Relaxed point defects in Mo5Nb5Si6 (Cm)

Each is one defect in a periodic cell, named by the atoms that it adds and removes. Nearby atoms may have rearranged, and its site needn't be the most stable one. Unless it was free, the lattice is the bulk crystal's, which may come from another functional.

One Nb vacancy (Mo15Nb14Si18), relaxed in r2SCAN:
47
Lattice="-6.9267 0 -6.9253 -6.9702 0 6.9629 -0.0218 7.4956 6.9441" pbc="T T T"
Si -6.048 0 -4.465
Nb -5.835 2.493 -3.099
Mo -3.814 0 -3.048
Si -8.327 2.507 -2.191
Mo -9.702 0 -1.991
Nb -6.948 0 -1.972
Nb -6.98 5.008 -2.003
Si -4.837 1.24 -0.999
Si -4.832 3.747 -1.037
Mo -13.836 0 -0.009
Nb -2.718 0 -0.019
Nb -9.726 2.487 0.012
Mo -6.885 2.496 -0.012
Si -8.364 0 0.187
Si -8.354 5 0.182
Nb -5.843 4.995 1.032
Nb -10.825 0 1.093
Nb -5.887 0 1.111
Nb -3.863 2.474 1.119
Mo -1.398 3.731 2.439
Si -3.639 0 2.528
Mo -8.326 1.251 2.457
Mo -1.376 1.254 2.454
Si -10.584 2.474 2.507
Si -6.091 2.54 2.48
Mo -8.347 3.765 2.458
Si -3.636 5.022 2.488
Mo -8.324 6.242 2.473
Nb -5.856 5.002 3.845
Mo -3.875 2.461 3.861
Mo -10.823 5.035 3.88
Si -8.228 0 4.702
Si -8.349 4.989 4.753
Mo -9.753 2.508 4.934
Nb -7.002 2.488 4.941
Mo -2.804 4.987 4.915
Si -4.893 1.215 5.817
Si -11.842 6.281 5.836
Si -4.853 3.749 5.907
Si -4.859 6.255 5.945
Mo -6.907 4.999 6.932
Nb -9.748 5.009 6.956
Si -8.376 2.496 7.126
Nb -5.865 2.501 7.976
Nb -3.884 5.022 8.063
Si -6.113 4.956 9.424
Mo -8.348 6.245 9.401

One Mo vacancy (Mo14Nb15Si18), relaxed in r2SCAN:
47
Lattice="-6.9267 0 -6.9253 -6.9702 0 6.9629 -0.0218 7.4956 6.9441" pbc="T T T"
Si -6.128 0.101 -4.478
Mo -3.848 0.002 -3.084
Nb -5.834 2.493 -3.098
Si -8.342 2.372 -2.292
Nb -6.967 0.003 -1.967
Nb -6.976 4.972 -1.964
Si -4.825 1.254 -1.032
Si -4.83 3.745 -1.036
Nb -9.678 2.504 0.009
Mo -6.892 2.494 -0.017
Si -8.358 5.027 0.212
Nb -5.846 0.001 1.047
Nb -5.844 5.018 1.033
Nb -3.874 2.501 1.105
Mo -1.377 3.634 2.448
Si -3.54 0.131 2.499
Mo -8.326 1.247 2.468
Si -10.562 2.522 2.505
Si -6.103 2.527 2.469
Mo -8.333 3.828 2.474
Si -3.625 4.958 2.488
Mo -8.328 6.357 2.472
Nb -5.853 5.017 3.848
Mo -3.892 2.505 3.863
Mo -10.841 5.008 3.877
Si -8.355 5.029 4.734
Mo -9.74 2.496 4.949
Mo -2.804 4.989 4.944
Nb -7.006 2.502 4.964
Mo -9.755 7.485 4.974
Si -4.85 1.241 5.91
Si -4.851 3.765 5.91
Si -11.798 6.237 5.927
Si -4.851 6.241 5.912
Mo -6.902 4.993 6.907
Nb -2.763 7.49 6.935
Nb -9.715 4.973 6.952
Si -8.372 2.37 7.221
Si -8.37 7.469 7.164
Nb -5.852 2.505 7.973
Nb -3.893 5.017 8.05
Nb -10.824 7.489 8.08
Si -6.117 4.97 9.417
Mo -8.356 6.174 9.414
Nb -5.881 7.488 10.781
Si -8.377 7.472 11.664
Mo -6.924 7.494 13.831

One Si vacancy (Mo15Nb15Si17), relaxed in r2SCAN:
47
Lattice="-6.9267 0 -6.9253 -6.9702 0 6.9629 -0.0218 7.4956 6.9441" pbc="T T T"
Mo -3.831 0.003 -3.091
Nb -5.836 2.5 -3.12
Si -8.314 2.499 -2.203
Mo -9.731 0.019 -2.018
Nb -6.977 0 -1.982
Nb -6.96 5 -1.98
Si -4.836 1.256 -1.031
Si -4.83 3.75 -1.038
Nb -9.713 2.463 -0.013
Mo -6.905 2.501 -0.002
Si -8.374 0.007 0.187
Si -8.355 4.977 0.19
Nb -5.854 4.99 1.039
Nb -10.815 0.028 1.112
Nb -3.856 2.501 1.12
Mo -1.373 3.751 2.446
Si -3.637 0.002 2.482
Mo -8.328 1.249 2.47
Mo -1.379 1.249 2.452
Si -10.589 2.494 2.479
Si -6.067 2.496 2.5
Mo -8.33 3.747 2.471
Si -3.637 5.009 2.484
Mo -8.334 6.234 2.478
Si -6.076 7.49 2.474
Nb -5.859 5.002 3.846
Nb -5.832 0.059 3.895
Mo -3.836 2.475 3.877
Mo -10.817 4.996 3.879
Si -8.33 0.008 4.751
Si -8.348 4.977 4.753
Mo -9.743 2.499 4.934
Mo -2.794 5.008 4.925
Nb -6.971 2.476 4.98
Si -4.848 3.718 5.898
Si -4.853 6.236 5.912
Si -11.803 6.322 5.942
Mo -6.908 5.002 6.926
Nb -2.762 7.489 6.939
Nb -9.721 4.999 6.956
Mo -13.889 7.494 6.971
Si -8.384 2.491 7.137
Nb -5.879 2.444 7.932
Nb -3.881 4.994 8.044
Nb -5.892 7.495 7.999
Si -6.086 5.008 9.418
Mo -8.344 6.252 9.414
